Relaxed structures from a DFT study of these cases:
- Rh in place of one Si atom in the top plane of the Si-terminated tetragonal MoSi2(112) surface
- Rh in place of one Si atom 0.5 Å below the Si-terminated tetragonal MoSi2(112) surface
- Rh in place of one Si atom 2.5 Å below the Si-terminated tetragonal MoSi2(112) surface
- Rh in place of one Si atom 4.4 Å below the Si-terminated tetragonal MoSi2(112) surface

They can include metastable forms, forms that only their symmetry keeps from distorting, and reference structures, such as a clean host or a free molecule. Many lattices were held, and may come from another functional. Learned potentials proposed many of the starting structures, and made any amorphous part.

A slab (20 Mo, 1 Rh and 47 Si atoms), relaxed in rev-vdW-DF2 with the first 20 atoms held:
68
Lattice="9.0932 0 0 -4.5466 9.0856 0 0 0 24" pbc="T T F"
Si 2.273 3.452 5.5
Si 6.82 3.452 5.5
Si -2.273 7.995 5.5
Si 2.273 7.995 5.5
Si 0 2.289 6.172
Si 4.546 2.289 6.172
Si 0 6.832 6.172
Si 4.546 6.832 6.172
Mo 2.273 1.168 6.82
Mo 6.82 1.168 6.82
Mo -2.273 5.711 6.82
Mo 2.273 5.711 6.82
Si 0 0.047 7.468
Si 4.546 0.047 7.468
Si 0 4.59 7.468
Si 4.546 4.59 7.468
Si 2.273 3.426 8.141
Si 6.82 3.426 8.141
Si -2.273 7.969 8.141
Si 2.273 7.969 8.141
Mo -0.001 2.293 8.792
Mo 4.547 2.297 8.792
Mo -0.001 6.834 8.794
Mo 4.549 6.833 8.79
Si 2.274 1.163 9.399
Si 6.819 1.161 9.403
Si -2.274 5.699 9.399
Si 2.273 5.701 9.403
Si 0.001 0.006 10.092
Si 4.551 0.01 10.099
Si 0.002 4.545 10.104
Si 4.541 4.552 10.12
Mo -2.266 7.963 10.741
Mo 2.269 7.966 10.739
Mo 2.271 3.418 10.756
Mo 6.823 3.421 10.754
Si -0.003 2.304 11.431
Si 4.535 2.306 11.429
Si 0.005 6.837 11.428
Si 4.547 6.834 11.409
Si 2.267 1.134 12.056
Si 6.832 1.139 12.079
Si -2.279 5.679 12.067
Si 2.273 5.684 12.088
Mo 4.557 0.021 12.712
Mo 9.083 0.003 12.692
Mo 0.007 4.558 12.733
Mo 4.547 4.568 12.721
Si 6.77 3.405 13.319
Si -2.242 7.934 13.302
Si 2.272 7.949 13.319
Si 2.219 3.389 13.359
Si 4.62 2.238 14.119
Si 4.563 6.867 14.09
Si 0.056 2.282 14.199
Si 0.007 6.823 14.168
Mo 2.236 1.014 14.564
Mo 6.836 1.113 14.644
Mo -2.236 5.658 14.613
Mo 2.285 5.721 14.64
Si 4.49 0.049 15.326
Si 9.082 0.009 15.312
Si 0.172 4.588 15.39
Si 4.668 4.945 15.533
Rh 3.123 3.278 15.57
Si 7.272 3.335 15.727
Si -2.394 7.871 15.788
Si 2.097 7.891 15.808

A slab (20 Mo, 1 Rh and 47 Si atoms), relaxed in rev-vdW-DF2 with the first 20 atoms held:
68
Lattice="9.0932 0 0 -4.5466 9.0856 0 0 0 24" pbc="T T F"
Si 2.273 3.452 5.5
Si 6.82 3.452 5.5
Si -2.273 7.995 5.5
Si 2.273 7.995 5.5
Si 0 2.289 6.172
Si 4.546 2.289 6.172
Si 0 6.832 6.172
Si 4.546 6.832 6.172
Mo 2.273 1.168 6.82
Mo 6.82 1.168 6.82
Mo -2.273 5.711 6.82
Mo 2.273 5.711 6.82
Si 0 0.047 7.468
Si 4.546 0.047 7.468
Si 0 4.59 7.468
Si 4.546 4.59 7.468
Si 2.273 3.426 8.141
Si 6.82 3.426 8.141
Si -2.273 7.969 8.141
Si 2.273 7.969 8.141
Mo -0.001 2.295 8.79
Mo 4.548 2.294 8.794
Mo 0.001 6.833 8.797
Mo 4.548 6.833 8.787
Si 2.274 1.161 9.398
Si 6.819 1.161 9.401
Si -2.273 5.7 9.401
Si 2.272 5.701 9.402
Si 0.002 0.004 10.09
Si 4.55 0.007 10.103
Si 0.005 4.549 10.128
Si 4.545 4.548 10.106
Mo -2.265 7.961 10.737
Mo 2.268 7.966 10.737
Mo 2.267 3.421 10.752
Mo 6.831 3.422 10.751
Si 0.001 2.305 11.414
Si 4.535 2.306 11.429
Si 4.542 6.833 11.407
Si 0.005 6.84 11.451
Si 2.275 1.137 12.057
Si 6.82 1.143 12.075
Si -2.263 5.681 12.072
Si 2.27 5.683 12.073
Mo 4.547 0.029 12.72
Mo 9.089 0.002 12.684
Mo 4.542 4.563 12.695
Mo 0.015 4.544 12.787
Si 6.745 3.412 13.309
Si -2.253 7.931 13.299
Si 2.259 7.962 13.306
Si 2.309 3.4 13.394
Si 0.042 2.2 14.059
Si 4.569 6.859 14.102
Si 4.579 2.297 14.188
Si 0.001 6.778 14.218
Mo 2.258 1.042 14.579
Mo 6.842 1.141 14.627
Mo -2.31 5.669 14.61
Mo 2.311 5.737 14.607
Si 0.015 0.022 15.31
Si 4.553 0.032 15.304
Si 4.563 4.82 15.427
Si -1.655 3.413 15.646
Si 0.66 4.174 15.557
Rh 2.902 3.233 15.824
Si -2.285 7.868 15.768
Si 2.302 7.916 15.78

A slab (20 Mo, 1 Rh and 47 Si atoms), relaxed in rev-vdW-DF2 with the first 20 atoms held:
68
Lattice="9.0932 0 0 -4.5466 9.0856 0 0 0 24" pbc="T T F"
Si 2.273 3.452 5.5
Si 6.82 3.452 5.5
Si -2.273 7.995 5.5
Si 2.273 7.995 5.5
Si 0 2.289 6.172
Si 4.546 2.289 6.172
Si 0 6.832 6.172
Si 4.546 6.832 6.172
Mo 2.273 1.168 6.82
Mo 6.82 1.168 6.82
Mo -2.273 5.711 6.82
Mo 2.273 5.711 6.82
Si 0 0.047 7.468
Si 4.546 0.047 7.468
Si 0 4.59 7.468
Si 4.546 4.59 7.468
Si 2.273 3.426 8.141
Si 6.82 3.426 8.141
Si -2.273 7.969 8.141
Si 2.273 7.969 8.141
Mo 0 2.294 8.793
Mo 4.547 2.292 8.793
Mo 0 6.837 8.79
Mo 4.547 6.838 8.788
Si 2.272 1.16 9.405
Si 6.82 1.16 9.404
Si -2.273 5.703 9.401
Si 2.273 5.703 9.401
Si 0 0.009 10.102
Si 4.547 0.002 10.104
Si 4.548 4.546 10.096
Si 0.001 4.55 10.104
Mo 2.266 3.421 10.743
Mo 6.828 3.421 10.743
Mo -2.274 7.962 10.74
Mo 2.273 7.962 10.739
Si 4.546 2.292 11.438
Si -0.001 6.836 11.447
Si 4.548 6.844 11.435
Si 0 2.314 11.455
Si 2.267 1.139 12.086
Si 6.825 1.139 12.083
Si -2.272 5.677 12.059
Si 2.275 5.676 12.057
Mo 0 0.01 12.708
Mo 4.546 0.004 12.719
Mo 0.001 4.564 12.748
Mo 4.547 4.55 12.688
Si 2.314 3.401 13.32
Si 6.781 3.401 13.32
Si -2.252 7.925 13.295
Si 2.259 7.924 13.291
Si 0 2.374 14.223
Si 4.541 6.826 14.17
Si 4.547 2.284 14.251
Si -0.002 6.729 14.273
Mo 2.267 1.102 14.624
Mo 6.827 1.104 14.617
Mo -2.34 5.639 14.594
Mo 2.34 5.639 14.593
Si -0.015 0.069 15.297
Si 4.546 4.54 15.301
Si -0.011 9.074 15.298
Rh -0.002 4.634 15.667
Si -2.466 7.858 15.739
Si 2.345 7.867 15.737
Si 1.935 3.334 15.764
Si 7.151 3.335 15.769

A slab (20 Mo, 1 Rh and 47 Si atoms), relaxed in rev-vdW-DF2 with the first 20 atoms held:
68
Lattice="9.0932 0 0 -4.5466 9.0856 0 0 0 24" pbc="T T F"
Si 2.273 3.452 5.5
Si 6.82 3.452 5.5
Si -2.273 7.995 5.5
Si 2.273 7.995 5.5
Si 0 2.289 6.172
Si 4.546 2.289 6.172
Si 0 6.832 6.172
Si 4.546 6.832 6.172
Mo 2.273 1.168 6.82
Mo 6.82 1.168 6.82
Mo -2.273 5.711 6.82
Mo 2.273 5.711 6.82
Si 0 0.047 7.468
Si 4.546 0.047 7.468
Si 0 4.59 7.468
Si 4.546 4.59 7.468
Si 2.273 3.426 8.141
Si 6.82 3.426 8.141
Si -2.273 7.969 8.141
Si 2.273 7.969 8.141
Mo 0.002 2.294 8.79
Mo 4.545 2.295 8.789
Mo -0.003 6.836 8.784
Mo 4.551 6.835 8.79
Si 2.271 1.163 9.405
Si 6.822 1.161 9.404
Si -2.276 5.701 9.4
Si 2.276 5.7 9.404
Si 0 0.004 10.103
Si 4.549 0.016 10.094
Si 0.004 4.542 10.108
Si 4.545 4.545 10.103
Mo 6.83 3.418 10.735
Mo 2.277 7.963 10.736
Mo 2.265 3.42 10.76
Mo -2.275 7.973 10.75
Si 0.005 2.295 11.44
Si 4.537 2.314 11.44
Si 0.005 6.834 11.371
Si 4.54 6.839 11.434
Si 6.819 1.138 12.075
Si 2.282 1.152 12.082
Si -2.278 5.689 12.074
Si 2.277 5.666 12.082
Mo 4.559 0.007 12.689
Mo 9.086 0.001 12.735
Mo -0.009 4.567 12.721
Mo 4.558 4.558 12.696
Si 6.78 3.407 13.289
Si 2.276 7.93 13.327
Si -2.269 7.959 13.338
Si 2.285 3.419 13.467
Si -0.014 6.812 13.922
Si 0.046 2.294 14.199
Si 4.531 2.325 14.2
Si 4.564 6.811 14.182
Mo 2.278 1.08 14.588
Mo 6.817 1.117 14.613
Mo -2.276 5.67 14.625
Mo 2.292 5.694 14.627
Si 0.011 0.044 15.316
Si 4.554 0.115 15.309
Si 4.518 4.604 15.336
Si 0.109 4.636 15.403
Si 7.155 3.334 15.693
Si -2.155 7.876 15.828
Si 2.22 7.899 15.825
Rh 0.046 6.984 16.245

A slab (20 Mo, 1 Rh and 47 Si atoms), relaxed in rev-vdW-DF2 with the first 20 atoms held:
68
Lattice="9.0932 0 0 -4.5466 9.0856 0 0 0 24" pbc="T T F"
Si 2.273 3.452 5.5
Si 6.82 3.452 5.5
Si -2.273 7.995 5.5
Si 2.273 7.995 5.5
Si 0 2.289 6.172
Si 4.546 2.289 6.172
Si 0 6.832 6.172
Si 4.546 6.832 6.172
Mo 2.273 1.168 6.82
Mo 6.82 1.168 6.82
Mo -2.273 5.711 6.82
Mo 2.273 5.711 6.82
Si 0 0.047 7.468
Si 4.546 0.047 7.468
Si 0 4.59 7.468
Si 4.546 4.59 7.468
Si 2.273 3.426 8.141
Si 6.82 3.426 8.141
Si -2.273 7.969 8.141
Si 2.273 7.969 8.141
Mo 0.001 2.292 8.795
Mo 4.546 2.292 8.793
Mo 0.005 6.838 8.792
Mo 4.542 6.837 8.791
Si 2.273 1.157 9.404
Si 6.82 1.164 9.401
Si -2.273 5.704 9.412
Si 2.274 5.703 9.404
Si 0.006 0.002 10.103
Si 4.546 0.006 10.097
Si 0.005 4.551 10.1
Si 4.543 4.552 10.1
Mo 2.27 3.41 10.742
Mo -2.272 7.957 10.733
Mo 6.819 3.431 10.75
Mo 2.271 7.975 10.755
Si 0 2.292 11.421
Si 4.548 2.297 11.422
Si -0.017 6.847 11.435
Si 4.571 6.842 11.437
Si 2.276 1.073 12.092
Si 6.819 1.155 12.069
Si -2.275 5.697 12.137
Si 2.276 5.675 12.062
Mo 0.003 0.017 12.723
Mo 4.544 0.029 12.712
Mo 0.009 4.533 12.717
Mo 4.532 4.534 12.713
Si 2.276 3.384 13.288
Si 6.813 3.388 13.324
Si 2.296 7.937 13.3
Rh -2.261 7.769 13.567
Si -0.036 6.783 14.113
Si -0.026 2.281 14.178
Si 4.527 2.287 14.201
Si 4.536 6.81 14.159
Mo 2.261 1.129 14.62
Mo 6.811 1.093 14.616
Mo 2.261 5.651 14.624
Mo -2.289 5.499 14.772
Si 4.416 0.021 15.314
Si 8.964 0.027 15.33
Si -0.03 4.547 15.334
Si 4.47 4.544 15.321
Si 6.655 3.243 15.81
Si 2.095 3.323 15.757
Si 1.86 7.854 15.751
Si -2.781 7.85 15.933

A slab (20 Mo, 1 Rh and 47 Si atoms), relaxed in rev-vdW-DF2 with the first 20 atoms held:
68
Lattice="9.0932 0 0 -4.5466 9.0856 0 0 0 24" pbc="T T F"
Si 2.273 3.452 5.5
Si 6.82 3.452 5.5
Si -2.273 7.995 5.5
Si 2.273 7.995 5.5
Si 0 2.289 6.172
Si 4.546 2.289 6.172
Si 0 6.832 6.172
Si 4.546 6.832 6.172
Mo 2.273 1.168 6.82
Mo 6.82 1.168 6.82
Mo -2.273 5.711 6.82
Mo 2.273 5.711 6.82
Si 0 0.047 7.468
Si 4.546 0.047 7.468
Si 0 4.59 7.468
Si 4.546 4.59 7.468
Si 2.273 3.426 8.141
Si 6.82 3.426 8.141
Si -2.273 7.969 8.141
Si 2.273 7.969 8.141
Mo 0.001 2.292 8.792
Mo 4.546 2.291 8.794
Mo 0.006 6.837 8.791
Mo 4.541 6.837 8.79
Si 2.273 1.157 9.404
Si 6.819 1.164 9.402
Si -2.273 5.704 9.412
Si 2.274 5.703 9.404
Si 0.001 0.005 10.098
Si 4.542 0.003 10.103
Si 0.005 4.552 10.101
Si 4.543 4.551 10.099
Mo 2.275 3.41 10.742
Mo 6.821 3.43 10.748
Mo -2.275 7.957 10.732
Mo 2.275 7.976 10.755
Si -0.002 2.296 11.422
Si 4.545 2.292 11.422
Si -0.025 6.842 11.438
Si 4.564 6.846 11.436
Si 2.27 1.072 12.093
Si 6.82 1.155 12.069
Si -2.274 5.697 12.137
Si 2.271 5.673 12.062
Mo 0.003 0.028 12.712
Mo 4.54 0.015 12.723
Mo 0.013 4.533 12.716
Mo 4.536 4.533 12.711
Si 2.271 3.382 13.287
Si 6.825 3.386 13.324
Si 2.249 7.936 13.301
Rh -2.294 7.769 13.565
Si 4.581 6.779 14.13
Si 0.015 2.289 14.202
Si 4.567 2.281 14.184
Si 0.009 6.809 14.159
Mo 2.287 1.129 14.622
Mo 6.829 1.094 14.614
Mo 2.283 5.65 14.623
Mo -2.259 5.498 14.771
Si 0.128 0.023 15.314
Si 4.674 0.022 15.327
Si 0.06 4.545 15.324
Si 4.563 4.531 15.326
Si 6.936 3.244 15.816
Si 2.38 3.327 15.76
Si 2.686 7.853 15.752
Si -1.769 7.85 15.93

A slab (20 Mo, 1 Rh and 47 Si atoms), relaxed in rev-vdW-DF2 with the first 20 atoms held:
68
Lattice="9.0932 0 0 -4.5466 9.0856 0 0 0 24" pbc="T T F"
Si 2.273 3.452 5.5
Si 6.82 3.452 5.5
Si -2.273 7.995 5.5
Si 2.273 7.995 5.5
Si 0 2.289 6.172
Si 4.546 2.289 6.172
Si 0 6.832 6.172
Si 4.546 6.832 6.172
Mo 2.273 1.168 6.82
Mo 6.82 1.168 6.82
Mo -2.273 5.711 6.82
Mo 2.273 5.711 6.82
Si 0 0.047 7.468
Si 4.546 0.047 7.468
Si 0 4.59 7.468
Si 4.546 4.59 7.468
Si 2.273 3.426 8.141
Si 6.82 3.426 8.141
Si -2.273 7.969 8.141
Si 2.273 7.969 8.141
Mo -0.001 2.29 8.787
Mo 4.547 2.3 8.793
Mo -0.001 6.831 8.788
Mo 4.547 6.843 8.787
Si 2.258 1.162 9.41
Si 6.833 1.162 9.412
Si -2.271 5.7 9.4
Si 2.272 5.701 9.399
Si 4.548 0.003 10.098
Si 0 4.485 10.126
Si 4.548 4.559 10.092
Si -0.002 0.062 10.167
Mo 2.301 3.432 10.723
Mo 6.797 3.426 10.732
Mo -2.268 7.946 10.737
Mo 2.26 7.945 10.737
Si 4.549 2.272 11.434
Si 0 6.842 11.423
Si 4.545 6.814 11.419
Rh 0.017 2.204 11.641
Si 2.237 1.115 12.07
Si 6.866 1.12 12.079
Si -2.282 5.676 12.074
Si 2.271 5.676 12.072
Mo 4.54 4.525 12.696
Mo -0.008 4.627 12.706
Mo -0.004 9.08 12.727
Mo 4.536 8.949 12.8
Si 2.267 3.376 13.271
Si 6.831 3.376 13.277
Si -2.256 7.914 13.299
Si 2.262 7.911 13.307
Si -0.03 2.23 14.22
Si 4.523 2.267 14.19
Si -0.028 6.825 14.23
Si 4.518 6.766 14.178
Mo 2.28 1.076 14.637
Mo -2.269 5.614 14.641
Mo 2.247 5.61 14.641
Mo 6.796 1.075 14.655
Si 4.488 0.014 15.345
Si -0.068 4.528 15.294
Si 4.472 4.535 15.313
Si 4.48 9.082 15.383
Si 1.981 3.272 15.753
Si 6.578 3.3 15.76
Si -2.522 7.821 15.752
Si 2.029 7.812 15.77

A slab (20 Mo, 1 Rh and 47 Si atoms), relaxed in rev-vdW-DF2 with the first 20 atoms held:
68
Lattice="9.0932 0 0 -4.5466 9.0856 0 0 0 24" pbc="T T F"
Si 2.273 3.452 5.5
Si 6.82 3.452 5.5
Si -2.273 7.995 5.5
Si 2.273 7.995 5.5
Si 0 2.289 6.172
Si 4.546 2.289 6.172
Si 0 6.832 6.172
Si 4.546 6.832 6.172
Mo 2.273 1.168 6.82
Mo 6.82 1.168 6.82
Mo -2.273 5.711 6.82
Mo 2.273 5.711 6.82
Si 0 0.047 7.468
Si 4.546 0.047 7.468
Si 0 4.59 7.468
Si 4.546 4.59 7.468
Si 2.273 3.426 8.141
Si 6.82 3.426 8.141
Si -2.273 7.969 8.141
Si 2.273 7.969 8.141
Mo 0 2.289 8.794
Mo 4.547 2.3 8.792
Mo 0.001 6.831 8.788
Mo 4.547 6.842 8.786
Si 2.26 1.161 9.411
Si 6.834 1.162 9.411
Si -2.271 5.701 9.4
Si 2.273 5.701 9.399
Si 4.548 0.004 10.098
Si 0.001 4.487 10.125
Si 4.548 4.558 10.091
Si 0.001 0.062 10.166
Mo 2.299 3.428 10.726
Mo 6.796 3.429 10.727
Mo -2.264 7.945 10.735
Mo 2.263 7.945 10.737
Si 4.545 2.272 11.435
Si 0 6.843 11.424
Si 4.549 6.812 11.418
Rh -0.001 2.207 11.655
Si 2.235 1.117 12.074
Si 6.858 1.117 12.075
Si -2.276 5.676 12.073
Si 2.276 5.674 12.071
Mo 4.547 4.524 12.694
Mo 0.002 4.629 12.704
Mo -0.004 9.079 12.727
Mo 4.544 8.947 12.792
Si 2.261 3.373 13.274
Si 6.821 3.377 13.272
Si -2.258 7.913 13.302
Si 2.27 7.911 13.303
Si 4.554 2.269 14.201
Si -0.014 6.825 14.228
Si 4.533 6.767 14.188
Si 0.007 2.231 14.252
Mo 2.285 1.079 14.646
Mo 6.803 1.072 14.645
Mo -2.255 5.614 14.639
Mo 2.258 5.61 14.641
Si 4.509 0.006 15.341
Si 0.023 4.514 15.289
Si 4.571 4.519 15.309
Si 4.505 9.064 15.377
Si 2.347 3.301 15.769
Si 6.962 3.294 15.761
Si -2.436 7.824 15.768
Si 2.085 7.82 15.767
